Relaxed point defects in TiCrIr2B2 (P-62m)

Each is one defect in a periodic cell, named by the atoms that it adds and removes. Nearby atoms may have rearranged, and its site needn't be the most stable one. Unless it was free, the lattice is the bulk crystal's, which may come from another functional.

One Ti vacancy (B36Cr18Ir36Ti17, net moment 10.8 μB), relaxed in r2SCAN:
107
Lattice="4.2676 7.3588 -6.4965 8.5067 0.0165 6.4965 8.4782 -14.6847 6.4965" pbc="T T T"
B 4.389 2.513 -3.251
Ti 6.711 3.049 -3.252
Ir 2.759 2.037 -1.81
B 10.242 0.025 -1.676
Ir 8.878 3.409 -1.723
B 7.635 -1.48 -1.585
B 8.506 0.024 -1.631
B 7.639 1.518 -1.629
Ir 5.388 1.397 -1.529
Ir 9.659 5.997 -1.47
Ti 11.037 -4.26 -0.002
Ti 6.66 -3.122 -0.002
B 12.656 -2.519 -0.004
B 3.978 -2.247 0.002
Cr 9.293 -1.223 -0.006
Cr 7.048 0.021 -0.006
Ti 11.966 0.012 0.003
Cr 9.358 1.363 -0.003
B 3.92 2.144 0
B 12.579 2.419 -0.004
Ti 6.771 3.074 -0.004
Ti 10.929 4.196 -0.004
B 8.405 4.833 0.003
Ir 9.636 -5.952 1.514
Ir 8.871 -3.366 1.527
Ir 5.383 -1.367 1.486
Ir 13.887 -1.351 1.467
Ir 5.382 1.391 1.518
Ir 13.894 1.406 1.519
Ir 13.122 3.991 1.524
B 11.887 -8.825 1.583
B 12.77 -7.32 1.63
B 11.893 -5.826 1.627
Ir 4.61 -3.96 1.648
B 7.637 -1.478 1.577
B 8.507 0.023 1.616
B 7.642 1.513 1.616
B 14.519 -7.325 1.667
Ir 13.102 -3.935 1.731
Ir 11.252 -1.982 1.717
B 10.247 0.022 1.669
Ir 8.878 3.403 1.726
Ir 7.004 -5.329 1.782
Ir 2.746 -2.022 1.772
Ir 11.261 2.028 1.773
B 8.641 -9.651 3.247
Ti 16.419 -7.316 3.202
Cr 4.95 -6.074 3.236
B 8.631 -4.832 3.249
Ti 6.758 -2.966 3.22
B 4.379 -2.334 3.245
Cr 9.184 -1.273 3.244
Cr 6.916 -0.038 3.247
Cr 15.42 -0.024 3.246
Cr 9.225 1.261 3.247
Ti 11.018 -10.339 3.261
Cr 13.419 -8.63 3.259
Cr 11.147 -7.387 3.252
Ti 7.925 -7.333 3.25
Cr 13.458 -6.065 3.262
Ti 10.962 -4.288 3.274
Ti 15.265 -2.974 3.262
B 12.89 -2.316 3.253
Ti 12.181 0.026 3.293
Ir 6.992 -5.322 4.703
Ir 15.511 -5.319 4.73
Ir 11.255 -2.007 4.729
Ir 8.836 -11.296 4.752
Ir 6.983 -9.345 4.761
Ir 15.501 -9.324 4.787
B 14.486 -7.326 4.83
B 10.285 0.015 4.839
B 11.863 -8.829 4.922
B 12.74 -7.325 4.879
B 11.87 -5.832 4.887
Ir 13.119 -3.944 4.855
B 7.651 -1.484 4.91
B 8.534 0.021 4.875
Ir 13.107 -10.707 4.992
Ir 9.617 -8.706 5.043
Ir 9.623 -5.953 4.995
Ir 18.145 -5.936 4.977
Ir 8.856 -3.366 4.963
Ir 17.375 -3.352 4.97
Ir 13.891 -1.351 5.008
Cr 9.387 -13.333 6.497
Ti 10.931 -10.527 6.502
Cr 13.523 -8.578 6.499
Cr 11.303 -7.326 6.503
Ti 16.21 -7.326 6.492
Cr 19.833 -7.301 6.496
Cr 13.603 -6.005 6.498
B 16.822 -4.916 6.501
Ti 11.029 -4.22 6.502
Cr 9.336 -1.228 6.5
Ir 13.108 -10.71 8.009
Ir 18.135 -8.686 7.956
B 11.865 -8.833 8.082
B 12.742 -7.326 8.122
B 11.872 -5.831 8.113
Ir 15.501 -9.329 8.225
B 14.485 -7.325 8.162
Ir 11.232 -12.648 8.311
B 12.859 -12.172 9.746
Ti 15.176 -11.675 9.721
Cr 13.422 -8.636 9.738
B 16.14 -13.169 11.37

One Cr vacancy (B36Cr17Ir36Ti18, net moment 8.2 μB), relaxed in r2SCAN:
107
Lattice="4.2676 7.3588 -6.4965 8.5067 0.0165 6.4965 8.4782 -14.6847 6.4965" pbc="T T T"
B 8.447 4.848 -3.283
Ti 6.813 3.067 -3.243
Ir 9.644 6.002 -1.776
B 7.644 -1.494 -1.653
B 8.482 0.012 -1.604
B 10.231 0.018 -1.577
Ir 5.393 1.389 -1.641
B 7.647 1.513 -1.634
Ir 2.756 2.02 -1.458
Ir 8.881 3.407 -1.514
B 8.607 -4.772 -0.007
Ti 10.923 -4.289 0.005
Ti 6.803 -2.926 -0.002
B 4.401 -2.304 0
Cr 9.149 -1.294 0.002
Ti 3.63 -0.002 -0.002
Ti 12.17 0.015 0.004
Cr 9.169 1.251 0.002
Ti 6.719 3.056 -0.007
Ti 11.051 4.372 -0.001
Ir 6.998 -5.322 1.455
Ir 4.605 -3.966 1.497
Ir 13.115 -3.938 1.503
Ir 2.747 -2.01 1.533
Ir 11.259 2.021 1.482
Ir 8.88 3.404 1.502
B 12.739 -7.322 1.624
B 14.477 -7.319 1.583
B 11.878 -5.825 1.616
Ir 11.257 -1.983 1.56
B 8.478 0.013 1.606
B 10.226 0.02 1.585
Ir 5.394 1.39 1.627
B 7.643 1.515 1.632
B 11.871 -8.832 1.673
Ir 9.631 -5.959 1.724
B 7.639 -1.49 1.651
Ir 13.892 1.399 1.729
Ir 13.133 3.987 1.744
Ir 8.879 -3.375 1.77
Ir 5.38 -1.378 1.775
Ir 13.887 -1.339 1.779
Ti 10.894 -10.539 3.248
Cr 13.528 -8.558 3.244
Ti 7.697 -7.341 3.246
Cr 11.302 -7.315 3.247
Ti 16.206 -7.307 3.244
Cr 5.088 -5.991 3.244
Cr 13.59 -5.963 3.247
B 16.915 -4.959 3.188
Ti 6.665 -3.157 3.241
Cr 7.042 0.026 3.201
B 8.298 -4.961 3.253
Ti 11.054 -4.264 3.252
Ti 15.175 -3.165 3.256
B 12.692 -2.497 3.28
Cr 9.287 -1.223 3.251
Ti 11.962 0.027 3.253
Cr 15.556 0.041 3.297
Cr 9.345 1.372 3.253
B 12.666 2.387 3.3
Ir 9.625 -8.706 4.705
Ir 17.386 -3.362 4.717
Ir 13.891 -1.365 4.717
Ir 13.103 -10.695 4.76
B 11.872 -8.826 4.823
Ir 9.626 -5.955 4.769
Ir 18.132 -5.948 4.784
Ir 8.864 -3.369 4.767
B 7.623 -1.482 4.818
Ir 15.497 -9.325 4.937
B 12.743 -7.321 4.869
B 14.483 -7.317 4.908
B 11.877 -5.831 4.881
B 8.492 0.021 4.863
B 10.232 0.022 4.912
Ir 8.844 -11.301 5.002
Ir 6.991 -9.346 4.966
Ir 6.991 -5.333 5.032
Ir 15.504 -5.31 5.025
Ir 13.113 -3.949 5.008
Ir 11.255 -1.993 4.967
Cr 9.187 -13.44 6.496
B 12.844 -12.118 6.493
Ti 11.012 -10.306 6.498
B 8.618 -9.646 6.501
B 17.136 -9.629 6.492
Cr 13.436 -8.622 6.496
Cr 11.159 -7.39 6.497
Cr 19.661 -7.38 6.498
Ti 16.422 -7.316 6.494
Cr 13.472 -6.086 6.495
B 8.606 -4.83 6.506
Ti 10.932 -4.312 6.5
Cr 9.179 -1.29 6.496
Ir 11.235 -12.665 7.957
Ir 15.501 -9.327 8.021
B 12.74 -7.321 8.131
B 14.482 -7.319 8.078
B 11.874 -5.834 8.121
Ir 13.104 -10.692 8.225
B 11.869 -8.821 8.177
Ir 18.132 -8.693 8.289
Ti 15.284 -11.623 9.737
B 16.88 -9.856 9.749
Cr 13.537 -8.561 9.747
B 16.108 -13.171 11.372
